Relaxed structures: Fm-3m LaS(100) on Im-3m W(100)

5 cells of LaS(100) on 9 of W(100), with [031] along [001]; the film is strained by +2.2% and +2.2% in the plane and −0.7% along its normal. The learned potential PET-MAD placed the film on the substrate, for up to three pairs of terminations. DFT then relaxed up to 6 Å on each side of the interface, with the rest of the substrate held and the rest of the film rigid, and the same atoms of each slab alone.

The interface (20 La, 20 S and 72 W atoms), relaxed in r2SCAN+rVV10:
112
Lattice="9.4765 0 0 0 9.4765 0 0 0 35.84" pbc="T T F"
W 1.586 1.579 6.889
W 4.745 1.579 6.889
W 7.904 1.579 6.889
W 1.586 4.738 6.889
W 4.745 4.738 6.889
W 7.904 4.738 6.889
W 1.586 7.897 6.889
W 4.745 7.897 6.889
W 7.904 7.897 6.889
W 0.002 0.001 8.284
W 3.161 0.001 8.284
W 6.32 0.001 8.284
W 0.002 3.159 8.284
W 3.161 3.159 8.284
W 6.32 3.159 8.284
W 0.002 6.318 8.284
W 3.161 6.318 8.284
W 6.32 6.318 8.284
W 1.58 1.579 9.935
W 4.739 1.579 9.935
W 7.898 1.579 9.935
W 1.58 4.738 9.935
W 4.739 4.738 9.935
W 7.898 4.738 9.935
W 1.58 7.897 9.935
W 4.739 7.897 9.935
W 7.898 7.897 9.935
W 0 0 11.478
W 3.159 0 11.478
W 6.318 0 11.478
W 0 3.159 11.478
W 3.159 3.159 11.478
W 6.318 3.159 11.478
W 0 6.318 11.478
W 3.159 6.318 11.478
W 6.318 6.318 11.478
W 1.581 1.577 13.075
W 4.736 1.581 13.083
W 7.897 1.583 13.067
W 1.583 4.738 13.082
W 4.733 4.739 13.085
W 7.896 4.739 13.072
W 1.582 7.899 13.085
W 4.738 7.898 13.072
W 7.902 7.897 13.076
W 3.159 0.006 14.635
W 6.325 0.003 14.617
W 3.163 3.148 14.637
W 0.006 3.165 14.608
W 6.299 3.164 14.632
W 0.012 6.316 14.633
W 3.146 6.323 14.641
W 6.319 6.306 14.606
W 9.472 9.473 14.627
W 1.594 1.561 16.228
W 7.868 1.592 16.198
W 7.892 4.752 16.221
W 4.773 7.919 16.188
W 4.759 1.576 16.32
W 4.696 4.711 16.274
W 1.598 4.753 16.267
W 1.55 7.923 16.295
W 7.913 7.878 16.255
W 9.459 3.151 17.584
W 6.22 6.251 17.605
W 9.325 0.151 17.737
W 3.236 6.562 17.729
W 6.451 9.412 17.729
W 3.027 2.998 17.778
W 6.349 3.282 17.786
W 0.066 6.217 17.795
W 3.237 9.363 17.76
S 7.916 0.302 19.915
S 4.02 7.921 19.886
La 5.051 1.298 20.071
La 8.98 3.113 20.122
La 3.393 4.972 20.139
La 7.078 7.022 20.081
La 1.296 8.73 20.148
S 2.36 2.269 20.16
S 6.21 4.031 20.172
S 0.371 5.961 20.234
La 7.949 0.295 23.013
S 5.117 1.241 23.041
La 2.281 2.206 23.018
S 8.904 3.143 23.029
La 6.073 4.096 23.031
S 6.989 6.944 23.033
La 4.152 7.886 22.98
S 3.213 5.052 23.057
La 0.368 6.003 23.057
S 1.32 8.854 23.065
S 7.937 0.312 25.945
S 2.251 2.207 25.945
S 6.042 4.103 25.945
S 0.356 5.998 25.945
S 4.146 7.893 25.945
La 5.098 1.258 25.957
La 8.888 3.153 25.957
La 3.202 5.049 25.957
La 6.993 6.944 25.957
La 1.307 8.839 25.957
La 7.938 0.309 28.723
La 2.252 2.205 28.723
La 6.043 4.1 28.723
La 0.357 5.995 28.723
La 4.147 7.891 28.723
S 5.096 1.259 28.963
S 8.887 3.154 28.963
S 3.201 5.049 28.963
S 6.992 6.944 28.963
S 1.306 8.84 28.963

The strained slab of Fm-3m LaS(100) alone (20 La and 20 S atoms), relaxed in r2SCAN+rVV10:
40
Lattice="9.4765 0 0 0 9.4765 0 0 0 22.4" pbc="T T F"
S 8.172 0.481 6.71
S 2.486 2.376 6.71
S 6.276 4.271 6.71
S 0.59 6.167 6.71
S 4.381 8.062 6.71
La 5.329 1.428 6.948
La 9.119 3.324 6.948
La 3.433 5.219 6.948
La 7.224 7.114 6.948
La 1.538 9.009 6.948
La 8.172 0.481 9.723
La 2.486 2.376 9.723
La 6.277 4.272 9.723
La 0.591 6.167 9.723
La 4.381 8.062 9.723
S 5.329 1.428 9.751
S 9.12 3.324 9.751
S 3.434 5.219 9.751
S 7.225 7.114 9.751
S 1.539 9.01 9.751
S 8.17 0.481 12.645
S 2.485 2.376 12.645
S 6.275 4.272 12.645
S 0.589 6.167 12.645
S 4.38 8.062 12.645
La 5.331 1.427 12.656
La 9.121 3.322 12.656
La 3.436 5.218 12.656
La 7.226 7.113 12.656
La 1.54 9.008 12.656
La 8.171 0.478 15.423
La 2.486 2.374 15.423
La 6.276 4.269 15.423
La 0.59 6.164 15.423
La 4.381 8.06 15.423
S 5.33 1.428 15.663
S 9.12 3.323 15.663
S 3.434 5.218 15.663
S 7.225 7.114 15.663
S 1.539 9.009 15.663
